Relaxed crystal structures

Ti2WO6 (P21/m), relaxed in r2SCAN+U:
{"group": "P2_1/m", "cell": {"a": 5.139, "b": 10.306, "c": 5.184, "beta": 119.16}, "sites": [["Ti", "4f", 0.1698, 0.0335, 0.3375], ["W", "2e", 0.8467, 0.25, 0.6868], ["O", "4f", 0.0852, 0.1126, 0.9809], ["O", "4f", 0.0956, 0.6149, 0.5707], ["O", "4f", 0.4763, 0.615, 0.4033]]}

Ti2WO6 (P42/mnm), relaxed in r2SCAN+U:
{"group": "P4_2/mnm", "cell": {"a": 4.637, "c": 9.078}, "sites": [["W", "2a", 0, 0, 0], ["Ti", "4e", 0, 0, 0.3309], ["O", "4f", 0.3063, 0.3063, 0], ["O", "8j", 0.2985, 0.2985, 0.3286]]}

Ti2WO6 (Pnnm), relaxed in r2SCAN+U:
{"group": "Pnnm", "cell": {"a": 4.674, "b": 13.993, "c": 2.987}, "sites": [["Ti", "4g", 0.0016, 0.3311, 0], ["W", "2a", 0, 0, 0], ["O", "4g", 0.2835, 0.5702, 0], ["O", "4g", 0.2937, 0.8972, 0], ["O", "4g", 0.3263, 0.2333, 0]]}

Ti2WO6 (Pbcn), relaxed in r2SCAN+U:
{"group": "Pbcn", "cell": {"a": 13.838, "b": 5.549, "c": 5.016}, "sites": [["W", "4c", 0, 0.1564, 0.25], ["Ti", "8d", 0.3301, 0.1621, 0.2382], ["O", "8d", 0.0936, 0.3818, 0.412], ["O", "8d", 0.4204, 0.374, 0.397], ["O", "8d", 0.7571, 0.3789, 0.4299]]}

Ti2WO6 (P-1), relaxed in r2SCAN+U:
{"group": "P-1", "cell": {"a": 5.441, "b": 5.573, "c": 7.77, "alpha": 77.57, "beta": 71.1, "gamma": 89.53}, "sites": [["Ti", "2i", 0.0565, 0.0885, 0.1568], ["Ti", "2i", 0.2948, 0.579, 0.1628], ["W", "2i", 0.3607, 0.755, 0.51], ["O", "2i", 0.0103, 0.6399, 0.7075], ["O", "2i", 0.1135, 0.8099, 0.0272], ["O", "2i", 0.2259, 0.8593, 0.3004], ["O", "2i", 0.2927, 0.0199, 0.642], ["O", "2i", 0.3623, 0.3092, 0.0275], ["O", "2i", 0.4448, 0.4704, 0.357]]}

Ti2WO6 (Pmn21), relaxed in r2SCAN+U:
{"group": "Pmn2_1", "cell": {"a": 2.977, "b": 56.155, "c": 4.669}, "sites": [["W", "2a", 0, 0.0221, -0.0005], ["W", "2a", 0, 0.9337, -0.0005], ["W", "2a", 0, 0.1105, -0.0004], ["W", "2a", 0, 0.8453, 0], ["Ti", "2a", 0, 0.1968, 0.0033], ["Ti", "2a", 0, 0.7626, 0.0058], ["Ti", "2a", 0, 0.2776, 0.0071], ["Ti", "2a", 0, 0.6818, 0.0079], ["Ti", "2a", 0, 0.3585, 0.0084], ["Ti", "2a", 0, 0.601, 0.0087], ["Ti", "2a", 0, 0.4394, 0.0089], ["Ti", "2a", 0, 0.5202, 0.0089], ["O", "2a", 0, 0.0487, 0.2791], ["O", "2a", 0, 0.9954, 0.72], ["O", "2a", 0, 0.9604, 0.279], ["O", "2a", 0, 0.9071, 0.7193], ["O", "2a", 0, 0.1369, 0.2817], ["O", "2a", 0, 0.0839, 0.7197], ["O", "2a", 0, 0.872, 0.279], ["O", "2a", 0, 0.8197, 0.7051], ["O", "2a", 0, 0.2211, 0.3243], ["O", "2a", 0, 0.1719, 0.7197], ["O", "2a", 0, 0.7872, 0.3222], ["O", "2a", 0, 0.7385, 0.702], ["O", "2a", 0, 0.3019, 0.3212], ["O", "2a", 0, 0.2534, 0.7032], ["O", "2a", 0, 0.7061, 0.3215], ["O", "2a", 0, 0.6577, 0.7], ["O", "2a", 0, 0.3828, 0.32], ["O", "2a", 0, 0.3343, 0.7003], ["O", "2a", 0, 0.6253, 0.3202], ["O", "2a", 0, 0.5768, 0.6994], ["O", "2a", 0, 0.4636, 0.3197], ["O", "2a", 0, 0.4151, 0.6994], ["O", "2a", 0, 0.5444, 0.3197], ["O", "2a", 0, 0.496, 0.6992]]}

Ti2WO6 (Cmmm), relaxed in r2SCAN+U:
{"group": "Cmmm", "cell": {"a": 6.543, "b": 19.87, "c": 3.002}, "sites": [["Ti", "2a", 0, 0, 0], ["Ti", "2c", 0.5, 0, 0.5], ["Ti", "4i", 0, 0.336, 0], ["W", "4j", 0, 0.1676, 0.5], ["O", "4h", 0.1965, 0, 0.5], ["O", "4i", 0, 0.0983, 0], ["O", "4i", 0, 0.2385, 0], ["O", "4i", 0, 0.4356, 0], ["O", "8q", 0.1947, 0.3351, 0.5]]}

Ti2WO6 (P2/m), relaxed in r2SCAN+U:
{"group": "P2/m", "cell": {"a": 4.662, "b": 2.994, "c": 13.983, "beta": 89.28}, "sites": [["Ti", "1a", 0, 0, 0], ["Ti", "1h", 0.5, 0.5, 0.5], ["Ti", "2m", 0.0007, 0, 0.3381], ["W", "2n", 0.5024, 0.5, 0.1691], ["O", "2m", 0.2914, 0, 0.0986], ["O", "2m", 0.3139, 0, 0.4352], ["O", "2m", 0.7183, 0, 0.2387], ["O", "2n", 0.8042, 0.5, 0.0654], ["O", "2n", 0.2048, 0.5, 0.272], ["O", "2n", 0.815, 0.5, 0.402]]}

Ti2WO6 (Pmn21), relaxed in r2SCAN+U:
{"group": "Pmn2_1", "cell": {"a": 2.89, "b": 16.725, "c": 4.835}, "sites": [["Ti", "2a", 0, 0.0699, 0], ["Ti", "2a", 0, 0.7996, 0.008], ["W", "2a", 0, 0.4999, 0.5361], ["O", "2a", 0, 0.1516, 0.2619], ["O", "2a", 0, 0.2619, 0.5987], ["O", "2a", 0, 0.427, 0.2013], ["O", "2a", 0, 0.5726, 0.2018], ["O", "2a", 0, 0.8764, 0.283], ["O", "2a", 0, 0.9869, 0.6579]]}

Ti2WO6 (Pmn21), relaxed in r2SCAN+U:
{"group": "Pmn2_1", "cell": {"a": 2.982, "b": 14.011, "c": 4.673}, "sites": [["W", "2a", 0, 0.0884, 0], ["Ti", "2a", 0, 0.7429, -0.0025], ["Ti", "2a", 0, 0.4196, -0.0041], ["O", "2a", 0, 0.1908, 0.2954], ["O", "2a", 0, 0.9829, 0.7174], ["O", "2a", 0, 0.8422, 0.2816], ["O", "2a", 0, 0.6459, 0.674], ["O", "2a", 0, 0.516, 0.2953], ["O", "2a", 0, 0.3213, 0.6763]]}

Ti2WO6 (P-421m), relaxed in r2SCAN+U:
{"group": "P-42_1m", "cell": {"a": 4.619, "c": 36.665}, "sites": [["W", "2c", 0, 0.5, 0.0223], ["W", "2c", 0, 0.5, 0.9335], ["W", "2c", 0, 0.5, 0.1114], ["W", "2c", 0, 0.5, 0.8449], ["Ti", "2c", 0, 0.5, 0.1979], ["Ti", "2c", 0, 0.5, 0.7624], ["Ti", "2c", 0, 0.5, 0.2784], ["Ti", "2c", 0, 0.5, 0.6817], ["Ti", "2c", 0, 0.5, 0.359], ["Ti", "2c", 0, 0.5, 0.601], ["Ti", "2c", 0, 0.5, 0.4396], ["Ti", "2c", 0, 0.5, 0.5203], ["O", "4e", 0.3046, 0.8046, 0.0222], ["O", "4e", 0.3047, 0.8047, 0.9333], ["O", "4e", 0.3047, 0.8047, 0.111], ["O", "4e", 0.304, 0.804, 0.8443], ["O", "4e", 0.2995, 0.7995, 0.198], ["O", "4e", 0.3047, 0.8047, 0.7622], ["O", "4e", 0.3052, 0.8052, 0.2782], ["O", "4e", 0.3052, 0.8052, 0.6815], ["O", "4e", 0.305, 0.805, 0.3588], ["O", "4e", 0.305, 0.805, 0.6008], ["O", "4e", 0.305, 0.805, 0.4395], ["O", "4e", 0.305, 0.805, 0.5202]]}
